Relaxed crystal structures

CrNiAg2 (I4/mmm), relaxed in r2SCAN:
{"group": "I4/mmm", "cell": {"a": 2.713, "c": 32.683}, "sites": [["Cr", "4e", 0, 0, 0.2188], ["Ni", "4e", 0, 0, 0.3312], ["Ag", "4e", 0, 0, 0.1101], ["Ag", "4e", 0, 0, 0.4583]]}

CrNiAg2 (P4mm), relaxed in r2SCAN:
{"group": "P4mm", "cell": {"a": 2.936, "c": 40.8}, "sites": [["Ag", "1a", 0, 0, 0], ["Ag", "1b", 0.5, 0.5, 0.0493], ["Ag", "1a", 0, 0, 0.0987], ["Ag", "1b", 0.5, 0.5, 0.1482], ["Ag", "1a", 0, 0, 0.1977], ["Ag", "1b", 0.5, 0.5, 0.2472], ["Ag", "1a", 0, 0, 0.2967], ["Ag", "1b", 0.5, 0.5, 0.3463], ["Ag", "1a", 0, 0, 0.3958], ["Ag", "1b", 0.5, 0.5, 0.4453], ["Ag", "1a", 0, 0, 0.4948], ["Ag", "1b", 0.5, 0.5, 0.5441], ["Cr", "1a", 0, 0, 0.5922], ["Cr", "1b", 0.5, 0.5, 0.6277], ["Cr", "1a", 0, 0, 0.6645], ["Cr", "1b", 0.5, 0.5, 0.7006], ["Cr", "1a", 0, 0, 0.7373], ["Cr", "1b", 0.5, 0.5, 0.7722], ["Ni", "1a", 0, 0, 0.8073], ["Ni", "1b", 0.5, 0.5, 0.8383], ["Ni", "1a", 0, 0, 0.8674], ["Ni", "1b", 0.5, 0.5, 0.899], ["Ni", "1a", 0, 0, 0.9298], ["Ni", "1b", 0.5, 0.5, 0.9586]]}

CrNiAg2 (Pma2), relaxed in r2SCAN:
{"group": "Pma2", "cell": {"a": 4.112, "b": 4.206, "c": 40.699}, "sites": [["Ag", "2c", 0.25, 0.2683, 0], ["Ag", "2c", 0.25, 0.7538, 0.0493], ["Ag", "2c", 0.25, 0.2506, 0.0988], ["Ag", "2c", 0.25, 0.7501, 0.1484], ["Ag", "2c", 0.25, 0.25, 0.1979], ["Ag", "2c", 0.25, 0.75, 0.2475], ["Ag", "2c", 0.25, 0.25, 0.2971], ["Ag", "2c", 0.25, 0.75, 0.3466], ["Ag", "2c", 0.25, 0.25, 0.3961], ["Ag", "2c", 0.25, 0.75, 0.4457], ["Ag", "2c", 0.25, 0.25, 0.4953], ["Ag", "2c", 0.25, 0.75, 0.5446], ["Cr", "2c", 0.25, 0.2499, 0.5927], ["Cr", "2c", 0.25, 0.75, 0.6282], ["Cr", "2c", 0.25, 0.2503, 0.6652], ["Cr", "2c", 0.25, 0.7508, 0.7013], ["Cr", "2c", 0.25, 0.2543, 0.7381], ["Cr", "2c", 0.25, 0.7702, 0.7732], ["Ni", "2c", 0.25, 0.3106, 0.8084], ["Ni", "2c", 0.25, 0.822, 0.8384], ["Ni", "2c", 0.25, 0.3208, 0.868], ["Ni", "2c", 0.25, 0.8255, 0.8992], ["Ni", "2c", 0.25, 0.3239, 0.9294], ["Ni", "2c", 0.25, 0.8137, 0.9577]]}
